Relaxed structures: Ba2TaS2Se2

In Ba2TaS2Se2, every Ta atom was replaced by V or Nb. Each began in the structure of Ba2TaS2Se2, and the atoms and the lattice relaxed within its symmetry.

Ba2TaS2Se2 (I4/mmm), relaxed in LDA (GPAW):
{"group": "I4/mmm", "cell": {"a": 4.739, "c": 16.013}, "sites": [["Ba", "4e", 0, 0, 0.3613], ["S", "4c", 0, 0.5, 0], ["Se", "4e", 0, 0, 0.1645], ["Ta", "2a", 0, 0, 0]]}

Ba2TaS2Se2 (I4/mmm), relaxed in rMS-RPBEl (VASP):
{"group": "I4/mmm", "cell": {"a": 4.84, "c": 16.596}, "sites": [["Ba", "4e", 0, 0, 0.3609], ["S", "4c", 0, 0.5, 0], ["Se", "4e", 0, 0, 0.1621], ["Ta", "2a", 0, 0, 0]]}

Ba2TaS2Se2 (I4/mmm), relaxed in TPSS (VASP):
{"group": "I4/mmm", "cell": {"a": 4.828, "c": 16.385}, "sites": [["Ba", "4e", 0, 0, 0.3617], ["S", "4c", 0, 0.5, 0], ["Se", "4e", 0, 0, 0.1636], ["Ta", "2a", 0, 0, 0]]}

Ba2TaS2Se2 (I4/mmm), relaxed in HSE06 (our DFT code):
{"group": "I4/mmm", "cell": {"a": 4.806, "c": 16.387}, "sites": [["Ba", "4e", 0, 0, 0.3608], ["S", "4c", 0, 0.5, 0], ["Se", "4e", 0, 0, 0.1627], ["Ta", "2a", 0, 0, 0]]}

Ba2VS2Se2 (I4/mmm), spin-polarized, relaxed in PBEsol (our DFT code):
{"group": "I4/mmm", "cell": {"a": 4.633, "c": 16.134}, "sites": [["Ba", "4e", 0, 0, 0.3614], ["S", "4c", 0, 0.5, 0], ["Se", "4e", 0, 0, 0.1617], ["V", "2a", 0, 0, 0]]}

Ba2VS2Se2 (I4/mmm), spin-polarized, relaxed in HSE06 (our DFT code):
{"group": "I4/mmm", "cell": {"a": 4.709, "c": 16.514}, "sites": [["Ba", "4e", 0, 0, 0.3599], ["S", "4c", 0, 0.5, 0], ["Se", "4e", 0, 0, 0.1609], ["V", "2a", 0, 0, 0]]}

Ba2NbS2Se2 (I4/mmm), relaxed in PBEsol (our DFT code):
{"group": "I4/mmm", "cell": {"a": 4.777, "c": 16.169}, "sites": [["Ba", "4e", 0, 0, 0.3616], ["Nb", "2a", 0, 0, 0], ["S", "4c", 0, 0.5, 0], ["Se", "4e", 0, 0, 0.1649]]}

Ba2NbS2Se2 (I4/mmm), relaxed in LDA (GPAW):
{"group": "I4/mmm", "cell": {"a": 4.74, "c": 16.047}, "sites": [["Ba", "4e", 0, 0, 0.3615], ["Nb", "2a", 0, 0, 0], ["S", "4c", 0, 0.5, 0], ["Se", "4e", 0, 0, 0.165]]}

Ba2NbS2Se2 (I4/mmm), relaxed in rMS-RPBEl (VASP):
{"group": "I4/mmm", "cell": {"a": 4.852, "c": 16.635}, "sites": [["Ba", "4e", 0, 0, 0.361], ["Nb", "2a", 0, 0, 0], ["S", "4c", 0, 0.5, 0], ["Se", "4e", 0, 0, 0.1627]]}

Ba2NbS2Se2 (I4/mmm), relaxed in TPSS (VASP):
{"group": "I4/mmm", "cell": {"a": 4.835, "c": 16.425}, "sites": [["Ba", "4e", 0, 0, 0.3618], ["Nb", "2a", 0, 0, 0], ["S", "4c", 0, 0.5, 0], ["Se", "4e", 0, 0, 0.1642]]}

Ba2NbS2Se2 (I4/mmm), relaxed in HSE06 (our DFT code):
{"group": "I4/mmm", "cell": {"a": 4.808, "c": 16.43}, "sites": [["Ba", "4e", 0, 0, 0.3609], ["Nb", "2a", 0, 0, 0], ["S", "4c", 0, 0.5, 0], ["Se", "4e", 0, 0, 0.1631]]}

Ba2VS2Se2 (I4/mmm), held on the lattice of Ba2TaS2Se2, spin-polarized, relaxed in r2SCAN (our DFT code):
{"group": "I4/mmm", "cell": {"a": 4.818, "c": 16.456}, "sites": [["Ba", "4e", 0, 0, 0.3618], ["S", "4c", 0, 0.5, 0], ["Se", "4e", 0, 0, 0.1604], ["V", "2a", 0, 0, 0]]}

Ba2VS2Se2 (I4/mmm), held on the lattice of Ba2TaS2Se2, spin-polarized, relaxed in PBEsol (our DFT code):
{"group": "I4/mmm", "cell": {"a": 4.772, "c": 16.132}, "sites": [["Ba", "4e", 0, 0, 0.3631], ["S", "4c", 0, 0.5, 0], ["Se", "4e", 0, 0, 0.1603], ["V", "2a", 0, 0, 0]]}

Ba2VS2Se2 (I4/mmm), held on the lattice of Ba2TaS2Se2, spin-polarized, relaxed in HSE06 (our DFT code):
{"group": "I4/mmm", "cell": {"a": 4.806, "c": 16.389}, "sites": [["Ba", "4e", 0, 0, 0.3609], ["S", "4c", 0, 0.5, 0], ["Se", "4e", 0, 0, 0.1611], ["V", "2a", 0, 0, 0]]}
